Relaxed surfaces of MoB (I41/amd)

Miller indices refer to the conventional cell with roughly a = 3.1 Å, c = 17.0 Å. A slab's termination, or an adsorbate's site, needn't be the most stable one. Unless it was free, the lattice is the bulk crystal's, which may come from another functional.

A (001) slab (4 B and 4 Mo atoms), relaxed in r2SCAN:
8
Lattice="3.1155 0 0 0 3.1155 0 0 0 22.0315" pbc="T T F"
B 0 2.337 7.545
Mo 1.558 0.779 7.954
Mo 0 2.337 9.812
B 1.558 0.779 10.483
B 1.558 2.337 11.549
Mo 0 0.779 12.219
Mo 1.558 2.337 14.078
B 0 0.779 14.486

A (001) slab with H added as an adsorbate (16 B, 1 H and 16 Mo atoms), relaxed in r2SCAN with the first 16 atoms held:
33
Lattice="6.2309 0 0 0 6.2309 0 0 0 22.0315" pbc="T T F"
B 0 2.337 6.295
B 3.115 2.337 6.295
B 0 5.452 6.295
B 3.115 5.452 6.295
Mo 1.558 0.779 6.704
Mo 4.673 0.779 6.704
Mo 1.558 3.894 6.704
Mo 4.673 3.894 6.704
Mo 0 2.337 8.562
Mo 3.115 2.337 8.562
Mo 0 5.452 8.562
Mo 3.115 5.452 8.562
B 1.558 0.779 9.233
B 4.673 0.779 9.233
B 1.558 3.894 9.233
B 4.673 3.894 9.233
B 1.558 2.337 10.283
B 4.673 2.337 10.302
B 1.558 5.452 10.315
B 4.673 5.452 10.322
Mo 0.007 0.797 10.97
Mo 3.109 0.797 10.97
Mo 0.007 3.876 10.97
Mo 3.109 3.876 10.97
Mo 4.673 2.337 12.831
Mo 1.558 5.452 12.826
Mo 4.673 5.452 12.823
Mo 1.558 2.337 12.97
B 3.121 0.771 13.242
B 6.225 0.771 13.242
B 3.121 3.902 13.242
B 6.225 3.902 13.242
H 1.558 2.337 14.667

A (001) slab with H added as an adsorbate (16 B, 1 H and 16 Mo atoms), relaxed in r2SCAN with the first 16 atoms held:
33
Lattice="6.2309 0 0 0 6.2309 0 0 0 22.0315" pbc="T T F"
B 0 2.337 6.295
B 3.115 2.337 6.295
B 0 5.452 6.295
B 3.115 5.452 6.295
Mo 1.558 0.779 6.704
Mo 4.673 0.779 6.704
Mo 1.558 3.894 6.704
Mo 4.673 3.894 6.704
Mo 0 2.337 8.562
Mo 3.115 2.337 8.562
Mo 0 5.452 8.562
Mo 3.115 5.452 8.562
B 1.558 0.779 9.233
B 4.673 0.779 9.233
B 1.558 3.894 9.233
B 4.673 3.894 9.233
B 1.555 2.332 10.288
B 4.676 2.332 10.288
B 1.555 5.457 10.288
B 4.676 5.457 10.288
Mo 0 0.779 11.031
Mo 3.115 0.779 10.959
Mo 0 3.894 10.96
Mo 3.115 3.894 10.979
Mo 1.579 2.356 12.798
Mo 4.652 2.356 12.798
Mo 1.579 5.433 12.798
Mo 4.652 5.433 12.798
B 3.115 0.779 13.216
B 0 3.894 13.203
B 3.115 3.894 13.257
B 0 0.779 13.411
H 0 0.779 14.63

A (001) slab with H added as an adsorbate (16 B, 1 H and 16 Mo atoms), relaxed in r2SCAN with the first 16 atoms held:
33
Lattice="6.2309 0 0 0 6.2309 0 0 0 22.0315" pbc="T T F"
B 0 2.337 6.295
B 3.115 2.337 6.295
B 0 5.452 6.295
B 3.115 5.452 6.295
Mo 1.558 0.779 6.704
Mo 4.673 0.779 6.704
Mo 1.558 3.894 6.704
Mo 4.673 3.894 6.704
Mo 0 2.337 8.562
Mo 3.115 2.337 8.562
Mo 0 5.452 8.562
Mo 3.115 5.452 8.562
B 1.558 0.779 9.233
B 4.673 0.779 9.233
B 1.558 3.894 9.233
B 4.673 3.894 9.233
B 1.557 2.336 10.307
B 4.675 2.334 10.298
B 1.556 5.455 10.294
B 4.674 5.453 10.299
Mo 3.118 0.773 10.959
Mo 6.227 0.779 11.008
Mo 3.117 3.9 10.971
Mo 6.229 3.902 10.959
Mo 1.552 2.34 12.838
Mo 4.648 2.371 12.796
Mo 1.606 5.433 12.796
Mo 4.7 5.479 12.86
B 3.11 0.806 13.21
B 0.025 3.885 13.198
B 3.133 3.911 13.262
B 6.218 0.776 13.368
H 5.646 0.166 14.355

A (001) slab (16 B and 16 Mo atoms), relaxed in HSE06+D4 with the first 16 atoms held:
32
Lattice="6.2309 0 0 0 6.2309 0 0 0 22.0315" pbc="T T F"
B 0 2.337 6.295
B 3.115 2.337 6.295
B 0 5.452 6.295
B 3.115 5.452 6.295
Mo 1.558 0.779 6.704
Mo 4.673 0.779 6.704
Mo 1.558 3.894 6.704
Mo 4.673 3.894 6.704
Mo 0 2.337 8.562
Mo 3.115 2.337 8.562
Mo 0 5.452 8.562
Mo 3.115 5.452 8.562
B 1.558 0.779 9.233
B 4.673 0.779 9.233
B 1.558 3.894 9.233
B 4.673 3.894 9.233
B 1.558 2.337 10.27
B 4.673 2.337 10.27
B 1.558 5.452 10.27
B 4.673 5.452 10.27
Mo 0 0.779 10.92
Mo 3.115 0.779 10.92
Mo 0 3.894 10.92
Mo 3.115 3.894 10.92
Mo 1.558 2.337 12.75
Mo 4.673 2.337 12.75
Mo 1.558 5.452 12.75
Mo 4.673 5.452 12.75
B 0 0.779 13.142
B 3.115 0.779 13.142
B 0 3.894 13.142
B 3.115 3.894 13.142

A (001) slab with H added as an adsorbate (16 B, 1 H and 16 Mo atoms), relaxed in HSE06+D4 with the first 16 atoms held:
33
Lattice="6.2309 0 0 0 6.2309 0 0 0 22.0315" pbc="T T F"
B 0 2.337 6.295
B 3.115 2.337 6.295
B 0 5.452 6.295
B 3.115 5.452 6.295
Mo 1.558 0.779 6.704
Mo 4.673 0.779 6.704
Mo 1.558 3.894 6.704
Mo 4.673 3.894 6.704
Mo 0 2.337 8.562
Mo 3.115 2.337 8.562
Mo 0 5.452 8.562
Mo 3.115 5.452 8.562
B 1.558 0.779 9.233
B 4.673 0.779 9.233
B 1.558 3.894 9.233
B 4.673 3.894 9.233
B 1.558 2.337 10.253
B 4.673 2.337 10.272
B 1.558 5.452 10.285
B 4.673 5.452 10.295
Mo 0.007 0.802 10.916
Mo 3.109 0.802 10.916
Mo 0.007 3.871 10.916
Mo 3.109 3.871 10.916
Mo 1.558 5.452 12.744
Mo 4.673 5.452 12.747
Mo 4.673 2.337 12.752
Mo 1.558 2.337 12.875
B 3.119 0.772 13.154
B 6.228 0.772 13.154
B 3.119 3.901 13.154
B 6.228 3.901 13.154
H 1.558 2.337 14.563
